Relaxed structures from a DFT study of interstitial H near the interface of amorphous HfO2 on monolayer WSe2

They can include metastable forms and reference structures, such as a clean host or a free molecule. Learned potentials proposed many of the starting structures, and made any amorphous part.

A periodic cell (H9Hf50O104Se32W16, charge -1), relaxed in HSE06+D3(BJ):
211
Lattice="13.1978 0 0 0 11.4296 0 0 0 20.1295" pbc="T T T"
Se 6.995 3.506 1.549
Se 2.038 0.643 1.626
Se 5.337 0.676 1.616
Se 8.679 0.653 1.556
Se 11.974 0.655 1.593
Se 0.409 3.505 1.586
Se 3.675 3.483 1.613
Se 10.342 3.504 1.556
Se 2.042 6.379 1.605
Se 5.311 6.371 1.573
Se 8.667 6.396 1.55
Se 11.976 6.368 1.577
Se 0.409 9.23 1.601
Se 10.33 9.24 1.578
Se 3.668 9.269 1.619
Se 7.026 9.253 1.578
W 5.357 2.586 3.245
W 8.673 2.566 3.193
W 11.956 2.56 3.242
W 0.394 5.412 3.242
W 3.679 5.404 3.236
W 7.01 5.424 3.182
W 10.315 5.416 3.201
W 5.348 8.302 3.205
W 8.67 8.291 3.216
W 11.958 8.267 3.239
W 10.315 11.141 3.235
W 7.028 11.154 3.225
W 2.036 2.548 3.268
W 2.052 8.282 3.263
W 0.399 11.125 3.275
W 3.697 11.143 3.282
Se 7.048 3.538 4.84
Se 5.357 6.379 4.816
Se 8.655 6.367 4.838
Se 2.043 0.65 4.936
Se 5.391 0.687 4.905
Se 8.669 0.681 4.875
Se 11.943 0.663 4.909
Se 0.385 3.521 4.907
Se 3.686 3.512 4.898
Se 10.293 3.526 4.867
Se 2.033 6.362 4.888
Se 11.937 6.361 4.891
Se 0.394 9.212 4.917
Se 3.72 9.221 4.91
Se 7.01 9.237 4.863
Se 10.307 9.231 4.889
H 5.781 6.716 7.054
H 2.804 5.718 7.202
O 5.458 3.453 7.254
H 8.478 7.061 7.321
H 0.375 0.358 7.53
O 3.528 6.115 7.694
O 0.143 10.855 7.658
O 0.937 2.093 7.763
O 10.952 2.539 7.808
O 6.115 6.354 7.882
O 8.391 7.751 7.987
Hf 5.944 1.749 8.101
O 2.823 9.388 8.188
O 4.015 0.979 8.261
O 7.946 1.36 8.437
O 13.072 5.042 8.495
O 1.036 7.681 8.539
Hf 12.677 3.158 8.615
Hf 4.996 4.735 8.716
O 11.931 8.645 8.904
O 10.667 6.403 9.014
O 6.006 11.165 8.956
Hf 2.395 1.916 9.081
O 3.176 3.815 9.118
Hf 2.982 7.531 9.137
Hf 0.653 9.663 9.082
Hf 9.915 2.044 9.342
Hf 10.002 8.262 9.313
O 4.99 8.541 9.349
Hf 4.054 10.496 9.292
Hf 6.822 7.504 9.487
O 8.753 3.756 9.598
Hf 12.726 6.702 9.556
O 5.805 2.935 9.694
O 9.857 11.266 9.709
O 8.11 9.221 9.847
O 2.093 11.409 9.762
Hf 7.79 11.246 9.877
O 11.796 1.363 10.182
O 0.852 2.964 10.213
O 6.482 5.512 10.162
O 4.073 6.033 10.214
O 11.272 3.648 10.328
Hf 9.9 5.2 10.589
O 1.656 6.276 10.588
O 2.236 9.046 10.609
O 8.786 7.052 10.708
O 13.061 10.576 10.881
Hf 7.286 3.332 11.025
Hf 2.371 4.389 10.991
O 8.329 1.462 11.073
O 3.181 2.112 11.1
O 13.112 8.006 11.204
O 10.48 9.01 11.206
Hf 11.184 11.146 11.291
O 11.542 6.09 11.374
O 4.204 10.763 11.373
O 6.379 7.857 11.573
O 7.036 10.515 11.683
Hf 12.641 2.688 11.78
Hf 1.715 11.005 11.803
Hf 5.225 6.07 11.908
O 8.852 4.343 12.105
Hf 1.706 7.76 12.14
Hf 8.442 8.783 12.07
O 6.251 1.93 12.321
O 0.862 4.305 12.34
O 3.766 4.68 12.385
O 3.813 7.813 12.44
Hf 4.322 1.33 12.497
O 6.358 4.47 12.498
O 0.725 1.258 12.558
O 11.19 1.297 12.617
Hf 5.255 9.379 12.601
Hf 11.678 7.665 12.663
O 9.339 10.662 12.878
Hf 7.618 0.543 13.121
O 1.364 9.515 13.146
O 2.854 0.214 13.373
O 11.878 3.679 13.403
O 9.717 8.055 13.499
O 0.429 7.156 13.639
O 5.555 11.301 13.617
O 7.129 8.936 13.693
O 11.907 9.511 13.675
O 8.599 2.242 13.772
Hf 7.854 4.19 13.931
O 3.609 2.491 13.998
O 7.982 6.194 14.11
O 11.434 6.194 14.122
O 5.223 6.301 14.062
Hf 0.087 5.082 14.156
Hf 10.602 2.373 14.258
Hf 4.214 4.326 14.444
Hf 1.619 1.451 14.498
O 2.662 5.639 14.573
O 4.79 8.997 14.622
Hf 10.23 10.001 14.781
H 12.868 1.224 14.926
O 0.915 3.347 14.893
O 6.212 3.837 15.043
O 9.604 4.242 15.132
Hf 6.641 7.524 15.066
Hf 0.348 9.337 15.064
O 7.669 11.376 15.093
O 10.245 0.632 15.247
Hf 9.755 6.451 15.158
Hf 3.521 7.283 15.278
O 1.345 11.069 15.538
Hf 5.623 10.74 15.561
O 2.055 8.521 15.798
O 10.225 8.293 15.921
O 11.943 10.243 16.037
O 11.474 2.671 16.151
O 13.065 5.209 16.184
O 7.964 6.891 16.423
O 5.221 7.099 16.416
O 2.235 2.015 16.502
O 4.212 3.949 16.528
O 6.667 9.354 16.582
O 6.083 1.126 16.654
Hf 8.34 0.748 16.926
O 8.135 2.843 16.893
Hf 0.249 3.213 16.873
O 12.918 8.007 16.872
O 4.054 11.049 16.859
Hf 11.481 0.581 17.02
Hf 6.197 3.364 17.045
O 9.621 10.55 17.038
O 10.141 5.806 17.121
O 2.992 6.57 17.106
Hf 10.088 3.7 17.307
Hf 1.951 0.114 17.454
O 0.102 1.181 17.66
Hf 10.841 8.906 17.76
O 9.998 1.615 17.936
Hf 1.698 7.984 17.857
O 6.477 5.122 17.998
Hf 12.381 6.099 17.953
Hf 3.204 3.083 18.07
O 11.884 4.103 18.227
Hf 4.77 6.449 18.231
O 1.427 3.79 18.33
Hf 8.206 6.425 18.289
Hf 5.111 0.487 18.433
O 1.438 9.91 18.385
O 7.357 0.019 18.525
Hf 7.093 9.402 18.527
O 5.239 2.57 18.645
O 8.884 8.371 18.592
O 11.705 10.576 18.671
O 3.151 1.118 18.813
O 0.814 6.603 18.915
O 11.268 7.41 18.929
O 6.489 7.468 18.913
H 12.63 10.472 18.939
O 8.982 4.564 18.981
O 3.644 8.049 18.962
O 3.651 4.934 19.145
H 2.735 5.258 19.216
H 4.137 8.877 19.179
O 5.307 10.086 19.204
H 8.399 4.005 19.503

A periodic cell (H9Hf50O104Se32W16, charge -1), relaxed in HSE06+D3(BJ):
211
Lattice="13.1978 0 0 0 11.4296 0 0 0 20.1295" pbc="T T T"
Se 2.059 0.67 1.64
Se 5.354 0.706 1.63
Se 8.697 0.682 1.567
Se 11.995 0.682 1.605
Se 0.429 3.536 1.607
Se 3.694 3.516 1.629
Se 7.013 3.533 1.564
Se 10.361 3.531 1.571
Se 2.061 6.406 1.627
Se 5.325 6.397 1.591
Se 8.685 6.415 1.558
Se 12.005 6.389 1.605
Se 0.431 9.255 1.618
Se 3.685 9.292 1.635
Se 7.04 9.28 1.587
Se 10.352 9.266 1.59
W 8.691 2.594 3.208
W 7.029 5.45 3.195
W 10.333 5.442 3.216
W 5.367 8.33 3.218
W 8.687 8.316 3.221
W 7.048 11.181 3.235
W 10.334 11.168 3.246
W 2.056 2.574 3.283
W 5.376 2.615 3.261
W 11.975 2.585 3.258
W 0.418 5.439 3.269
W 3.695 5.433 3.257
W 2.071 8.308 3.284
W 11.978 8.294 3.255
W 0.419 11.152 3.288
W 3.716 11.169 3.296
Se 5.378 6.41 4.829
Se 8.674 6.395 4.847
Se 5.412 0.712 4.917
Se 8.689 0.707 4.887
Se 11.961 0.687 4.922
Se 0.405 3.543 4.925
Se 3.705 3.538 4.914
Se 7.066 3.567 4.857
Se 10.311 3.553 4.883
Se 2.054 6.394 4.914
Se 11.953 6.389 4.911
Se 0.412 9.242 4.936
Se 3.743 9.249 4.926
Se 7.032 9.264 4.873
Se 10.321 9.257 4.898
Se 2.062 0.676 4.95
H 5.909 6.512 6.998
O 5.447 3.412 7.259
H 2.811 5.537 7.254
H 8.401 7.016 7.345
H 0.342 0.32 7.582
O 3.551 6.008 7.646
O 0.94 2.09 7.752
O 10.973 2.434 7.801
O 0.086 10.834 7.76
O 6.195 6.199 7.865
O 8.303 7.728 7.985
Hf 5.946 1.692 8.081
O 2.752 9.437 8.123
O 3.969 0.959 8.248
O 13.02 5.053 8.348
O 7.953 1.298 8.413
O 1.018 7.639 8.494
Hf 12.659 3.183 8.564
Hf 5.008 4.668 8.741
O 10.577 6.379 8.929
O 11.873 8.592 8.862
Hf 3.024 7.547 8.983
O 5.975 11.187 8.984
Hf 2.376 1.9 9.079
O 5.025 8.647 9.111
Hf 0.642 9.593 9.127
O 3.167 3.836 9.172
Hf 9.89 1.975 9.327
Hf 9.92 8.246 9.297
Hf 4.01 10.495 9.279
Hf 12.637 6.692 9.43
Hf 6.684 7.476 9.45
O 8.745 3.687 9.579
O 5.794 2.837 9.691
O 9.83 11.16 9.712
O 8.037 9.171 9.835
O 2.06 0.005 9.882
Hf 7.772 11.201 9.881
O 4.442 6.385 10.034
O 0.778 2.939 10.184
O 11.281 3.66 10.243
O 6.543 5.324 10.224
O 11.646 1.326 10.338
Hf 9.86 5.175 10.514
O 1.907 6.162 10.487
O 2.333 8.957 10.496
O 8.788 7.024 10.719
O 12.976 10.531 10.931
Hf 7.26 3.327 11.02
O 8.367 1.422 11.066
O 3.208 2.184 11.095
Hf 2.283 4.238 11.064
O 13.184 7.94 11.064
O 10.458 8.958 11.199
O 11.519 6.083 11.271
O 4.352 10.755 11.332
Hf 11.092 11.079 11.378
O 6.388 7.856 11.538
O 7.095 10.476 11.718
Hf 12.562 2.672 11.791
Hf 5.261 6.075 11.881
Hf 1.509 11.059 11.924
Hf 1.804 7.616 11.987
O 8.809 4.359 12.074
Hf 8.439 8.716 12.076
O 6.277 1.877 12.281
O 3.745 4.78 12.312
Hf 4.375 1.25 12.371
O 0.776 4.303 12.366
O 3.871 7.775 12.426
O 0.881 1.548 12.533
O 6.281 4.4 12.585
Hf 11.73 7.602 12.595
Hf 5.26 9.359 12.61
O 11.308 1.207 12.801
O 9.387 10.653 12.908
O 1.591 9.351 13.041
Hf 7.627 0.51 13.128
O 2.9 0.218 13.309
O 11.732 3.701 13.352
O 0.458 6.944 13.399
O 9.74 8.047 13.522
H 0.291 11.165 13.492
O 11.925 9.421 13.591
O 5.57 11.293 13.621
O 7.103 8.893 13.697
O 8.566 2.244 13.758
O 3.71 2.521 13.937
Hf 7.876 4.225 13.918
O 5.262 6.328 14.043
O 7.992 6.217 14.13
O 11.425 6.199 14.119
Hf 13.167 5.046 14.161
Hf 10.526 2.363 14.278
Hf 1.904 1.63 14.449
Hf 4.362 4.392 14.398
O 2.751 5.591 14.612
O 4.734 9.024 14.637
Hf 0.478 9.747 14.734
Hf 10.319 9.987 14.791
O 0.664 3.163 14.871
O 6.293 3.885 15.1
O 9.61 4.234 15.14
Hf 6.613 7.533 15.105
O 7.643 11.345 15.109
Hf 9.757 6.492 15.18
O 10.138 0.634 15.335
Hf 3.411 7.333 15.262
O 1.465 11.347 15.515
Hf 5.603 10.752 15.57
O 1.83 8.54 15.736
O 12.062 10.453 15.829
O 10.255 8.322 15.972
O 11.499 2.557 16.116
O 13.063 5.2 16.223
O 5.129 7.098 16.388
O 2.296 2.151 16.499
O 4.269 4.003 16.519
O 7.958 6.908 16.453
O 6.618 9.344 16.6
O 6.081 1.142 16.663
Hf 8.346 0.727 16.913
O 8.149 2.806 16.884
Hf 0.225 3.231 16.932
O 4.037 11.095 16.87
Hf 11.417 0.518 17.138
Hf 6.225 3.399 17.08
O 10.135 5.782 17.113
O 2.881 6.665 17.088
O 9.709 10.53 17.135
O 12.672 7.952 17.216
Hf 10.079 3.674 17.285
Hf 1.964 0.2 17.472
O 0.093 1.186 17.617
Hf 1.536 8.02 17.833
Hf 10.793 8.778 17.899
O 9.979 1.623 17.998
O 6.464 5.158 18.024
Hf 3.225 3.16 18.075
Hf 12.326 6.067 18.101
O 11.863 4.019 18.227
Hf 4.698 6.515 18.219
Hf 8.178 6.417 18.324
O 1.383 9.972 18.33
Hf 5.114 0.531 18.439
O 1.418 3.778 18.393
O 7.351 0.005 18.517
O 8.806 8.376 18.645
Hf 7.023 9.404 18.558
O 11.819 10.44 18.643
O 5.246 2.608 18.668
O 3.152 1.188 18.817
H 12.78 10.31 18.773
O 8.971 4.532 18.95
O 6.42 7.475 18.922
O 3.556 8.096 18.94
O 0.805 6.585 18.982
O 3.603 5.013 19.141
O 11.037 7.207 19.09
H 2.682 5.323 19.228
H 4.032 8.92 19.187
O 5.261 10.134 19.225
H 8.431 3.961 19.503

A periodic cell (H9Hf50O104Se32W16, net moment 1 μB), relaxed in HSE06+D3(BJ):
211
Lattice="13.1978 0 0 0 11.4296 0 0 0 20.1295" pbc="T T T"
Se 2.067 0.674 1.635
Se 5.359 0.705 1.639
Se 8.696 0.684 1.567
Se 11.998 0.677 1.606
Se 0.431 3.538 1.609
Se 3.701 3.515 1.626
Se 7.017 3.533 1.566
Se 10.365 3.535 1.576
Se 2.071 6.411 1.619
Se 5.33 6.397 1.599
Se 8.684 6.418 1.561
Se 12.006 6.386 1.605
Se 0.434 9.258 1.619
Se 3.692 9.289 1.631
Se 7.046 9.278 1.589
Se 10.354 9.267 1.596
W 8.696 2.594 3.212
W 7.035 5.445 3.201
W 10.326 5.452 3.22
W 5.374 8.339 3.221
W 8.692 8.314 3.229
W 7.054 11.176 3.24
W 10.327 11.176 3.249
W 2.057 2.577 3.283
W 5.382 2.624 3.267
W 11.979 2.575 3.26
W 3.693 5.423 3.26
W 0.44 5.452 3.268
W 2.067 8.308 3.285
W 11.983 8.286 3.257
W 0.436 11.158 3.291
W 3.714 11.161 3.296
Se 5.377 6.409 4.827
Se 5.412 0.709 4.914
Se 8.689 0.709 4.896
Se 11.966 0.683 4.928
Se 0.41 3.547 4.923
Se 3.71 3.537 4.924
Se 7.069 3.567 4.869
Se 10.318 3.556 4.885
Se 2.063 6.399 4.923
Se 8.673 6.396 4.858
Se 11.961 6.386 4.913
Se 0.415 9.244 4.939
Se 3.743 9.246 4.931
Se 7.037 9.264 4.884
Se 10.328 9.259 4.9
Se 2.07 0.68 4.957
H 5.86 6.553 7.011
O 5.451 3.411 7.249
H 2.763 5.478 7.364
H 8.413 6.972 7.378
H 0.345 0.315 7.59
O 3.531 5.991 7.63
O 0.937 2.091 7.742
O 0.091 10.822 7.735
O 10.972 2.434 7.791
O 6.174 6.214 7.856
O 8.311 7.711 7.985
Hf 5.94 1.698 8.1
O 2.764 9.433 8.103
O 3.966 0.958 8.241
O 13.023 5.053 8.327
O 7.949 1.301 8.407
O 1.018 7.644 8.48
Hf 12.656 3.184 8.565
Hf 5.005 4.674 8.739
O 10.585 6.377 8.928
O 11.878 8.591 8.857
Hf 3.023 7.548 8.976
O 5.973 11.185 8.981
Hf 2.372 1.897 9.077
O 5.025 8.637 9.109
Hf 0.638 9.592 9.126
O 3.163 3.834 9.163
Hf 9.889 1.977 9.325
Hf 9.927 8.244 9.302
Hf 4.008 10.489 9.275
Hf 12.648 6.687 9.429
Hf 6.693 7.476 9.453
O 8.748 3.692 9.575
O 5.787 2.851 9.694
O 9.831 11.164 9.708
O 8.04 9.17 9.825
Hf 7.773 11.2 9.877
O 2.054 11.427 9.87
O 4.417 6.366 10.037
O 0.778 2.939 10.18
O 11.287 3.667 10.237
O 6.544 5.339 10.209
O 11.642 1.333 10.336
Hf 9.866 5.178 10.517
O 1.878 6.158 10.477
O 2.341 8.948 10.477
O 8.794 7.026 10.722
O 12.976 10.539 10.925
Hf 7.266 3.331 11.018
O 8.367 1.426 11.059
O 3.204 2.177 11.087
Hf 2.281 4.24 11.061
O 13.185 7.952 11.057
O 10.461 8.962 11.199
O 11.527 6.086 11.271
O 4.347 10.756 11.327
Hf 11.092 11.083 11.376
O 6.385 7.857 11.533
O 7.098 10.477 11.712
Hf 12.561 2.677 11.792
Hf 5.256 6.075 11.877
Hf 1.51 11.071 11.92
Hf 1.803 7.619 11.98
O 8.816 4.355 12.073
Hf 8.441 8.719 12.076
O 6.278 1.881 12.277
O 3.742 4.776 12.312
Hf 4.375 1.254 12.37
O 0.777 4.303 12.367
O 3.868 7.775 12.422
O 0.882 1.554 12.531
O 6.289 4.408 12.574
Hf 11.734 7.605 12.593
Hf 5.256 9.361 12.602
O 11.31 1.209 12.802
O 9.387 10.656 12.906
O 1.589 9.358 13.029
Hf 7.628 0.513 13.124
O 2.9 0.221 13.309
O 11.734 3.704 13.357
O 0.46 6.949 13.394
O 9.743 8.054 13.525
H 0.297 11.178 13.496
O 11.927 9.429 13.585
O 5.57 11.295 13.613
O 7.101 8.896 13.691
O 8.569 2.245 13.761
O 3.707 2.523 13.938
Hf 7.876 4.226 13.916
O 5.257 6.326 14.038
O 7.995 6.219 14.124
O 11.429 6.203 14.121
Hf 13.172 5.049 14.163
Hf 10.528 2.363 14.28
Hf 1.901 1.63 14.449
Hf 4.352 4.395 14.399
O 2.743 5.595 14.613
O 4.732 9.026 14.63
Hf 0.48 9.752 14.727
Hf 10.324 9.984 14.785
O 0.666 3.165 14.877
O 6.288 3.885 15.094
O 9.609 4.238 15.148
Hf 6.609 7.531 15.092
O 7.64 11.347 15.107
Hf 9.759 6.495 15.178
O 10.136 0.632 15.341
Hf 3.406 7.338 15.258
O 1.467 11.347 15.519
Hf 5.601 10.754 15.558
O 1.827 8.545 15.738
O 12.063 10.449 15.833
O 10.254 8.325 15.974
O 11.5 2.557 16.122
O 13.061 5.2 16.231
O 7.952 6.912 16.445
O 5.126 7.102 16.381
O 2.295 2.149 16.505
O 4.264 4.008 16.523
O 6.613 9.343 16.59
O 6.077 1.146 16.657
Hf 8.349 0.727 16.908
O 8.149 2.808 16.892
Hf 0.223 3.231 16.936
O 4.039 11.088 16.873
Hf 11.416 0.514 17.141
Hf 6.22 3.389 17.07
O 10.128 5.793 17.126
O 2.878 6.668 17.089
O 12.673 7.949 17.221
O 9.706 10.53 17.152
Hf 10.08 3.675 17.286
Hf 1.96 0.198 17.474
O 0.092 1.183 17.625
Hf 1.533 8.021 17.833
Hf 10.792 8.777 17.9
O 9.981 1.626 18.003
O 6.462 5.152 18.022
Hf 3.224 3.155 18.074
Hf 12.327 6.068 18.106
O 11.86 4.022 18.236
Hf 4.696 6.508 18.207
Hf 8.172 6.408 18.307
O 1.385 9.969 18.345
Hf 5.114 0.525 18.43
O 1.417 3.772 18.405
O 7.347 0.001 18.511
Hf 7.025 9.397 18.537
O 5.245 2.602 18.67
O 8.805 8.366 18.655
O 11.821 10.435 18.652
O 3.152 1.181 18.825
H 12.783 10.303 18.767
O 6.415 7.472 18.923
O 8.967 4.53 18.962
O 0.805 6.588 18.996
O 3.561 8.085 18.957
O 3.6 5.011 19.15
O 11.054 7.218 19.115
H 2.675 5.319 19.21
H 4.044 8.911 19.182
O 5.273 10.134 19.246
H 8.389 3.947 19.46

A periodic cell (H8Hf50O104Se32W16), relaxed in r2SCAN+rVV10:
210
Lattice="13.1978 0 0 0 11.4296 0 0 0 20.1295" pbc="T T T"
Se 8.652 0.658 1.539
Se 6.967 3.508 1.522
Se 10.313 3.507 1.543
Se 5.273 6.376 1.549
Se 8.637 6.4 1.524
Se 2.005 0.649 1.615
Se 5.305 0.68 1.591
Se 11.944 0.659 1.581
Se 0.376 3.509 1.582
Se 3.637 3.482 1.599
Se 2.004 6.382 1.59
Se 11.946 6.371 1.561
Se 0.377 9.234 1.584
Se 10.302 9.246 1.557
Se 3.633 9.273 1.601
Se 6.995 9.263 1.552
W 5.329 2.589 3.239
W 8.643 2.57 3.19
W 11.922 2.56 3.247
W 0.358 5.418 3.248
W 3.644 5.407 3.231
W 6.977 5.428 3.168
W 10.285 5.42 3.199
W 5.316 8.307 3.194
W 8.64 8.299 3.205
W 11.925 8.271 3.236
W 10.284 11.143 3.235
W 6.997 11.161 3.218
W 2.003 2.55 3.277
W 2.018 8.286 3.262
W 0.368 11.126 3.276
W 3.668 11.147 3.278
Se 7.018 3.547 4.84
Se 5.325 6.383 4.816
Se 8.618 6.374 4.838
Se 5.365 0.691 4.918
Se 8.635 0.685 4.888
Se 11.912 0.662 4.926
Se 0.347 3.527 4.927
Se 3.662 3.516 4.914
Se 10.26 3.529 4.885
Se 2.003 6.369 4.904
Se 11.9 6.369 4.907
Se 0.362 9.215 4.933
Se 3.692 9.224 4.92
Se 6.979 9.241 4.867
Se 10.272 9.233 4.9
Se 2.016 0.647 4.952
H 5.815 6.709 7.024
H 2.817 5.721 7.231
H 8.502 7.124 7.248
O 5.528 3.411 7.266
H 0.397 0.406 7.497
O 1.039 2.137 7.701
O 3.557 6.124 7.709
O 0.159 10.911 7.683
O 6.151 6.334 7.852
O 11.164 2.233 7.951
O 8.419 7.781 7.954
Hf 6.039 1.703 8.119
O 2.862 9.41 8.197
O 4.081 0.968 8.285
O 13.146 5.181 8.289
O 8.034 1.319 8.507
Hf 12.787 3.301 8.462
O 1.075 7.736 8.527
Hf 5.045 4.708 8.689
O 11.963 8.663 8.88
O 6.074 11.108 8.931
Hf 2.451 1.91 9.045
O 10.726 6.413 9.025
O 3.226 3.809 9.087
Hf 3.012 7.544 9.137
Hf 0.655 9.702 9.092
Hf 10.034 8.275 9.291
Hf 4.112 10.491 9.292
O 5.006 8.504 9.377
Hf 10.033 1.944 9.489
Hf 12.771 6.732 9.515
Hf 6.875 7.455 9.458
O 8.865 3.669 9.64
O 5.852 2.888 9.714
O 2.096 0.013 9.782
O 9.934 11.167 9.845
O 8.132 9.16 9.888
Hf 7.854 11.188 9.909
O 0.867 3.015 10.117
O 6.498 5.465 10.129
O 11.461 3.665 10.153
O 4.061 5.967 10.242
Hf 9.976 5.168 10.58
O 1.651 6.289 10.56
O 8.772 6.943 10.614
O 2.228 9.097 10.624
O 13.016 10.64 10.895
O 11.383 1.423 11.016
Hf 7.342 3.304 11.028
Hf 2.465 4.425 10.954
O 8.327 1.399 11.141
O 3.174 2.167 11.105
O 13.099 8.028 11.187
O 10.493 8.876 11.22
O 11.645 5.975 11.383
O 4.269 10.791 11.354
O 6.402 7.801 11.568
Hf 11.146 10.934 11.637
Hf 12.772 2.802 11.739
O 6.99 10.484 11.676
Hf 1.663 11.023 11.803
Hf 5.259 6.042 11.899
O 8.918 4.331 12.12
Hf 1.694 7.78 12.122
Hf 8.434 8.621 12.069
Hf 4.356 1.31 12.423
O 6.26 1.945 12.352
O 0.949 4.314 12.36
O 3.805 4.643 12.405
O 3.805 7.807 12.424
O 6.413 4.467 12.483
O 0.702 1.304 12.623
Hf 5.271 9.361 12.588
Hf 11.693 7.559 12.667
O 9.256 10.49 12.869
Hf 7.576 0.499 13.108
O 1.298 9.536 13.149
O 2.892 0.199 13.324
O 11.816 3.562 13.322
O 9.702 7.679 13.302
O 11.168 0.577 13.461
O 0.456 7.086 13.594
O 11.824 9.44 13.645
O 5.571 11.299 13.632
O 7.117 8.873 13.693
O 8.615 2.188 13.769
Hf 7.882 4.162 13.941
O 3.66 2.47 14.011
O 5.191 6.288 14.062
Hf 0.112 5.065 14.178
O 7.915 6.15 14.168
O 11.494 6.113 14.212
Hf 10.578 2.305 14.325
Hf 1.839 1.54 14.474
Hf 4.246 4.354 14.457
O 2.619 5.59 14.584
O 4.768 9.003 14.617
Hf 10.215 10.361 14.789
O 0.696 3.153 14.859
O 6.218 3.827 15.043
Hf 0.253 9.447 15.049
Hf 9.743 6.52 15.122
Hf 6.621 7.51 15.1
O 7.735 11.306 15.107
O 9.606 4.234 15.16
Hf 3.453 7.299 15.24
O 1.218 11.262 15.461
Hf 5.62 10.72 15.569
O 9.989 0.823 15.667
O 1.992 8.595 15.74
O 10.077 8.505 15.765
O 11.903 10.527 15.972
O 11.539 2.608 16.158
O 0.031 5.221 16.196
O 5.155 7.111 16.399
O 2.264 2.103 16.499
O 4.2 4.002 16.54
O 7.968 6.863 16.452
O 6.089 1.129 16.63
O 6.661 9.345 16.611
O 12.795 8.115 16.768
O 4.008 11.086 16.807
O 8.117 2.893 16.908
Hf 0.251 3.244 16.938
Hf 8.288 0.825 16.978
O 10.269 5.892 17.049
Hf 6.179 3.41 17.061
O 2.919 6.603 17.064
Hf 10.101 3.762 17.264
Hf 1.921 0.178 17.428
Hf 11.364 0.616 17.358
O 9.588 10.64 17.391
O 0.087 1.215 17.695
Hf 10.746 8.905 17.712
Hf 1.663 8.046 17.805
Hf 12.338 6.159 17.894
O 6.41 5.156 18.032
O 9.963 1.802 18.146
Hf 3.209 3.123 18.111
O 11.908 4.149 18.187
Hf 4.702 6.505 18.226
Hf 8.111 6.452 18.336
O 1.362 9.973 18.323
Hf 5.08 0.5 18.421
O 1.42 3.77 18.43
O 7.265 0.075 18.594
O 5.227 2.584 18.648
O 8.84 8.352 18.599
Hf 7.088 9.458 18.561
O 11.795 10.451 18.699
O 3.113 1.136 18.804
H 12.75 10.284 18.847
O 9.013 4.632 18.913
O 0.774 6.684 18.859
O 6.421 7.516 18.913
O 11.264 7.467 18.918
O 3.569 8.123 18.898
O 3.617 4.993 19.148
H 4.091 8.953 19.116
H 2.691 5.293 19.247
O 5.235 10.082 19.152
H 8.523 4.011 19.469
